Relaxed surfaces of Ti4MoN4 (I4/m)

Miller indices refer to the conventional cell with roughly a = 6.7 Å, c = 4.3 Å. A slab's termination, or an adsorbate's site, needn't be the most stable one. Unless it was free, the lattice is the bulk crystal's, which may come from another functional.

A (001) slab (5 Mo, 20 N and 20 Ti atoms), relaxed in r2SCAN:
45
Lattice="6.6433 0 0 0 6.6433 0 0 0 23.1765" pbc="T T F"
N 4.602 0.716 7.29
N 0.716 2.042 7.29
N 5.927 4.602 7.29
N 2.042 5.927 7.29
Mo 0 0 7.449
Ti 2.592 1.228 7.46
Ti 5.415 2.592 7.46
Ti 1.228 4.051 7.46
Ti 4.051 5.415 7.46
Ti 4.648 0.678 9.49
N 2.657 1.292 9.468
Ti 0.678 1.995 9.49
N 5.352 2.657 9.468
Mo 3.322 3.322 9.456
N 1.292 3.987 9.468
Ti 5.965 4.648 9.49
N 3.987 5.352 9.468
Ti 1.995 5.965 9.49
Mo 0 0 11.588
N 4.609 0.688 11.588
Ti 2.622 1.29 11.588
N 0.688 2.034 11.588
Ti 5.353 2.622 11.588
Ti 1.29 4.021 11.588
N 5.955 4.609 11.588
Ti 4.021 5.353 11.588
N 2.034 5.955 11.588
Ti 4.648 0.678 13.687
N 2.657 1.292 13.709
Ti 0.678 1.995 13.687
N 5.352 2.657 13.709
Mo 3.322 3.322 13.721
N 1.292 3.987 13.709
Ti 5.965 4.648 13.687
N 3.987 5.352 13.709
Ti 1.995 5.965 13.687
Mo 0 0 15.728
Ti 2.592 1.228 15.716
Ti 5.415 2.592 15.716
Ti 1.228 4.051 15.716
Ti 4.051 5.415 15.716
N 4.602 0.716 15.887
N 0.716 2.042 15.887
N 5.927 4.602 15.887
N 2.042 5.927 15.887

A (310) slab (5 Mo, 20 N and 20 Ti atoms), relaxed in r2SCAN:
45
Lattice="4.2383 0 0 2.1191 10.504 0 0 0 23.1821" pbc="T T F"
N 4.238 8.381 7.236
N 0 0 7.289
N 4.238 4.19 7.296
N 2.119 6.303 7.351
Mo 4.239 2.092 7.548
Ti 2.119 4.282 7.478
Ti 4.238 6.332 7.501
Ti 2.119 8.392 7.473
Ti 4.238 10.368 7.499
Ti 4.238 4.194 9.437
N 2.119 0.033 9.481
Ti 4.238 0.034 9.458
Ti 2.119 2.116 9.504
N 4.238 2.101 9.55
N 2.119 4.222 9.451
Ti 2.119 6.288 9.538
N 4.238 6.262 9.5
Mo 4.238 8.39 9.464
Ti 4.238 10.48 11.519
N 2.119 2.062 11.579
Ti 4.238 2.066 11.588
Mo 2.119 4.202 11.591
N 2.119 6.342 11.603
Ti 4.238 6.337 11.595
N 4.238 8.41 11.62
N 2.119 10.497 11.562
Ti 2.119 8.427 11.663
Ti 2.12 2.115 13.644
N 4.238 6.303 13.633
Mo 4.238 0.013 13.718
N 4.239 2.141 13.682
N 2.119 4.181 13.731
Ti 4.239 4.209 13.745
Ti 2.12 6.288 13.678
N 2.119 8.37 13.701
Ti 4.238 8.369 13.724
Mo 4.238 6.311 15.634
Ti 2.12 0.011 15.709
Ti 4.239 2.071 15.681
Ti 2.12 4.122 15.704
Ti 2.119 8.539 15.683
N 2.119 2.1 15.831
N 4.239 0.022 15.947
N 4.239 4.213 15.886
N 4.239 8.404 15.893
